Relaxed surfaces of GaInSb2 (I-42d)

Miller indices refer to the conventional cell with roughly a = 6.3 Å, c = 12.6 Å. A slab's termination, or an adsorbate's site, needn't be the most stable one. Unless it was free, the lattice is the bulk crystal's, which may come from another functional.

A (110) slab (6 Ga, 6 In and 12 Sb atoms), relaxed in r2SCAN:
24
Lattice="7.7472 0 0 -2.539 7.3193 0 0 0 25.773" pbc="T T F"
Sb 0.037 2.867 6.882
Sb 2.443 6.375 7.099
In 7.463 0.223 7.793
Ga 2.29 3.836 7.816
In -1.15 3.588 9.377
Ga 1.44 7.249 9.419
Sb 3.935 2.603 9.451
Sb -1.084 6.407 9.685
Sb 2.754 6.443 11.621
Sb 0.032 2.606 11.791
In 2.684 3.615 11.806
Ga -2.456 7.253 11.831
Ga -1.187 3.594 13.942
Sb -1.237 6.265 13.982
In 1.415 7.275 13.967
Sb 4.024 2.783 14.152
Sb 0.186 2.748 16.088
Sb 2.665 6.263 16.322
Ga 2.71 3.589 16.354
In -2.419 7.248 16.396
Ga 3.56 0.177 17.957
In 6.194 3.883 17.98
Sb 3.713 2.715 18.674
Sb -1.233 6.526 18.891

A (102) slab (10 Ga, 10 In and 20 Sb atoms), relaxed in r2SCAN:
40
Lattice="6.3521 0 0 0 17.9102 0 0 0 23.4983" pbc="T T F"
Sb 1.545 4.655 6.902
Sb 1.341 0.002 7.015
Sb 1.661 8.969 6.999
Sb 1.453 13.276 7.118
In 2.816 2.287 7.731
Ga 2.833 6.76 7.807
In 2.83 15.644 7.774
Ga 2.846 11.163 7.852
Ga 0.178 -0.001 9.424
In 0.185 4.485 9.414
In 0.16 8.954 9.431
Ga 0.145 13.431 9.445
Sb 4.901 11.288 9.47
Sb 5.049 15.675 9.488
Sb 4.931 2.142 9.573
Sb 4.779 6.714 9.566
Sb 1.686 0.105 11.651
Ga 3.313 2.234 11.702
Sb 1.837 4.463 11.749
Sb 1.534 13.419 11.749
In 3.277 15.666 11.709
Ga 3.313 6.693 11.797
Sb 1.686 8.822 11.847
In 3.277 11.171 11.789
Sb 4.779 2.212 13.932
Sb 4.931 6.785 13.925
Sb 5.049 11.162 14.01
Sb 4.901 15.549 14.028
In 0.185 4.442 14.084
Ga 0.178 8.928 14.074
Ga 0.145 13.407 14.053
In 0.16 17.883 14.068
Ga 2.846 15.674 15.646
Ga 2.833 2.167 15.691
In 2.83 11.194 15.724
In 2.816 6.64 15.767
Sb 1.453 13.561 16.38
Sb 1.341 8.925 16.483
Sb 1.661 17.868 16.499
Sb 1.545 4.272 16.597

A (101) slab (12 Ga, 12 In and 24 Sb atoms), relaxed in r2SCAN:
48
Lattice="6.3521 0 0 0 14.1325 0 0 0 31.3629" pbc="T T F"
Sb 2.212 11.336 7.445
In 5.029 1.943 8.395
Sb 1.507 6.293 8.402
In 2.903 8.782 8.483
Sb 4.417 12.996 8.532
Ga 0.18 11.43 9.289
Ga 2.862 4.385 9.666
Sb 1.649 1.995 9.77
Sb 5.194 9.195 10.037
Ga 0.163 6.967 10.631
Ga 3.193 14.059 10.704
Sb 4.889 4.927 11.273
Sb 1.564 12.11 11.451
In 0.139 2.706 12.093
In 3.283 9.921 12.088
Sb 4.671 0.661 12.823
Sb 1.572 7.729 12.782
In 3.281 5.601 13.523
In 0.009 12.696 13.697
Sb 1.667 3.427 14.376
Sb 4.799 10.468 14.42
Ga 0.086 8.425 14.904
Ga 3.252 1.377 14.967
Sb 5.019 6.282 15.63
Sb 1.843 13.382 15.733
Ga 0.076 4.154 16.396
Ga 3.262 11.239 16.459
Sb 1.623 9.196 16.943
Sb 4.843 2.105 16.987
In 3.185 6.968 17.666
In 0.105 14.063 17.84
Sb 1.494 4.871 18.54
Sb 4.748 11.935 18.581
In 3.315 2.825 19.27
In 0.107 9.743 19.275
Sb 4.74 7.554 19.912
Sb 1.713 0.605 20.09
Ga 0.017 5.605 20.659
Ga 3.339 12.698 20.732
Sb 2.018 10.469 21.325
Sb 4.825 3.536 21.593
Ga 6.038 1.147 21.697
Ga 3.356 8.234 22.074
Sb 1.241 6.669 22.83
In 6.079 10.882 22.88
In 1.853 3.589 22.968
Sb 4.683 13.372 22.961
Sb 5.388 8.329 23.918

A (116) slab (12 Ga, 12 In and 24 Sb atoms), relaxed in r2SCAN with the first 16 atoms held:
48
Lattice="8.9832 0 0 0 14.88 0 0 0 24.3865" pbc="T T F"
In 2.246 1.983 10.981
Ga 6.737 1.983 10.981
In 0 9.423 10.981
Ga 4.492 9.423 10.981
Sb 2.144 4.778 11.414
Sb 0.102 12.218 11.414
Sb 6.839 4.594 11.5
Sb 4.39 12.034 11.5
Ga 0 5.355 12.886
In 4.492 5.355 12.886
Ga 2.246 12.795 12.886
In 6.737 12.795 12.886
Sb 6.635 0.711 13.319
Sb 4.594 8.151 13.319
Sb 2.348 0.526 13.406
Sb 8.881 7.966 13.406
Sb 0.124 5.741 7.323
Sb 2.122 13.181 7.323
Sb 4.409 5.538 7.448
Sb 6.82 12.978 7.448
In 0.958 3.136 7.809
In 1.288 10.576 7.809
Ga 3.642 3.136 7.963
Ga 7.587 10.576 7.963
In 6.796 5.878 8.937
In 4.433 13.318 8.937
Ga 2.234 6.052 8.964
Ga 0.012 13.492 8.964
Sb 8.868 1.209 9.608
Sb 4.607 1.288 9.556
Sb 2.361 8.649 9.608
Sb 6.622 8.728 9.556
Ga 4.548 1.041 14.867
In 8.954 1.188 14.88
Ga 6.681 8.481 14.867
In 2.275 8.628 14.88
Sb 4.461 3.712 15.265
Sb 0.176 4.103 15.296
Sb 6.768 11.152 15.265
Sb 2.07 11.543 15.296
Ga 2.477 5.129 16.183
Ga 8.752 12.569 16.183
In 6.688 5.1 16.252
In 4.541 12.54 16.252
Sb 5.27 0.118 17.315
Sb 5.959 7.558 17.315
Sb 3.055 7.382 17.362
Sb 8.174 14.822 17.362
